Relaxed surfaces of TeO2 (Pbca)

Miller indices refer to the conventional cell with roughly a = 5.5 Å, b = 5.6 Å, c = 12.0 Å. A slab's termination, or an adsorbate's site, needn't be the most stable one. Unless it was free, the lattice is the bulk crystal's, which may come from another functional.

A (001) slab (16 O and 8 Te atoms), relaxed in r2SCAN+rVV10:
24
Lattice="5.3586 0 0 0 5.6105 0 0 0 24.3909" pbc="T T F"
O 3.756 0.422 7.175
O 4.282 3.227 7.175
Te 2.818 2.122 7.719
Te 5.22 4.927 7.719
O 0.739 0.959 8.797
O 1.94 3.764 8.797
O 3.396 1.843 9.507
O 4.642 4.648 9.507
Te 0.118 0.699 10.579
Te 2.561 3.505 10.579
O 1.133 2.371 11.177
O 1.546 5.176 11.177
O 3.813 2.371 13.214
O 4.225 5.176 13.214
Te 2.797 0.699 13.812
Te 5.241 3.505 13.812
O 0.717 1.843 14.883
O 1.962 4.648 14.883
O 3.418 0.959 15.593
O 4.619 3.764 15.593
Te 0.139 2.122 16.671
Te 2.54 4.927 16.671
O 1.077 0.422 17.216
O 1.603 3.227 17.216

A (106) slab (96 O and 48 Te atoms), relaxed in r2SCAN+rVV10:
144
Lattice="5.6105 0 0 0 34.3741 0 0 0 26.7167" pbc="T T F"
O 0.347 15.318 7.184
O 2.458 32.505 7.184
Te 2.055 16.401 7.319
Te 0.75 33.588 7.319
O 3.152 14.758 7.39
O 5.264 31.945 7.39
O 1.841 1.136 7.585
O 0.964 18.323 7.585
O 4.714 0.291 8.108
Te 4.839 14.12 8.143
O 3.702 17.479 8.108
Te 3.577 31.307 8.143
Te 2.033 2.251 9.033
O 0.375 10.211 8.971
Te 0.772 19.438 9.033
O 2.431 27.398 8.971
O 3.182 9.745 9.136
O 5.234 26.932 9.136
Te 2.066 11.302 9.179
Te 0.739 28.489 9.179
O 1.812 16.305 9.255
O 0.993 33.492 9.255
O 0.869 13.59 9.531
O 1.936 30.777 9.531
O 4.579 15.261 9.685
O 3.836 32.448 9.685
O 3.697 12.482 9.915
O 4.718 29.669 9.915
Te 4.945 0.109 9.955
Te 4.873 9.022 9.964
Te 3.47 17.296 9.955
Te 3.543 26.209 9.964
O 0.477 1.808 10.059
O 2.329 18.995 10.059
O 3.236 1.338 10.163
O 5.18 18.525 10.163
O 0.446 4.959 10.881
O 2.359 22.146 10.881
O 3.228 4.586 11.049
Te 2.097 6.131 11.049
Te 0.664 14.751 10.999
O 5.188 21.773 11.049
Te 0.708 23.318 11.049
Te 2.141 31.938 10.999
O 1.786 11.322 11.061
O 1.019 28.509 11.061
O 0.905 8.528 11.273
O 1.9 25.715 11.273
O 4.59 10.145 11.468
O 3.826 27.332 11.468
O 3.726 7.345 11.716
O 4.69 24.532 11.716
Te 3.454 12.456 11.799
Te 4.962 29.643 11.799
O 2.314 14.004 11.912
O 0.491 31.191 11.912
Te 4.917 3.881 11.979
O 5.108 13.633 12.037
Te 3.498 21.069 11.979
O 3.308 30.82 12.037
Te 0.663 9.711 12.742
Te 2.142 26.898 12.742
O 0.469 0.033 12.921
O 1.804 6.248 12.915
O 2.336 17.22 12.921
O 1.001 23.435 12.915
Te 2.136 1.181 13.112
O 5.145 16.818 13.078
Te 0.669 18.368 13.112
O 3.271 34.005 13.078
O 0.955 3.477 13.321
O 1.85 20.664 13.321
O 4.655 5.125 13.396
O 3.76 22.312 13.396
Te 3.474 7.421 13.605
O 2.34 8.971 13.639
Te 4.941 24.608 13.605
O 0.465 26.158 13.639
O 3.806 2.354 13.801
O 5.142 8.569 13.796
O 4.61 19.541 13.801
O 3.274 25.756 13.796
Te 3.468 16.078 13.975
Te 4.948 33.265 13.975
Te 0.693 4.721 14.737
O 2.303 12.156 14.68
Te 2.112 21.908 14.737
O 0.502 29.343 14.68
O 5.12 11.785 14.805
O 3.296 28.972 14.805
Te 0.649 13.334 14.918
Te 2.157 30.521 14.918
O 1.885 1.257 15.001
O 0.92 18.444 15.001
O 1.785 15.644 15.248
O 1.02 32.831 15.248
O 4.705 0.074 15.444
O 3.711 17.261 15.444
Te 3.513 2.472 15.668
O 2.383 4.016 15.668
Te 3.47 11.038 15.718
O 4.591 14.468 15.655
Te 4.903 19.659 15.668
O 0.423 21.203 15.668
Te 4.946 28.225 15.718
O 3.824 31.655 15.655
O 5.165 3.643 15.836
O 3.251 20.83 15.836
O 2.374 7.264 16.554
O 0.431 24.452 16.554
O 5.134 6.795 16.657
O 3.282 23.982 16.657
Te 0.665 8.493 16.761
O 0.892 13.308 16.802
Te 2.068 16.767 16.753
Te 2.14 25.68 16.761
O 1.913 30.495 16.802
Te 0.738 33.954 16.753
O 1.774 10.528 17.032
O 1.031 27.715 17.032
O 3.674 12.199 17.185
O 4.742 29.386 17.185
O 4.618 9.484 17.462
Te 4.872 14.488 17.537
O 3.798 26.671 17.462
Te 3.544 31.675 17.537
O 0.377 16.044 17.581
O 2.429 33.231 17.581
Te 3.577 6.351 17.683
O 3.18 15.578 17.746
Te 4.839 23.538 17.683
O 5.236 32.765 17.746
O 0.896 8.311 18.609
Te 2.034 11.669 18.573
O 1.909 25.498 18.609
Te 0.771 28.856 18.573
O 3.77 7.466 19.132
O 4.646 24.653 19.132
O 0.347 11.032 19.326
O 2.458 28.219 19.326
Te 4.86 9.389 19.398
Te 3.555 26.576 19.398
O 3.153 10.471 19.532
O 5.263 27.658 19.532
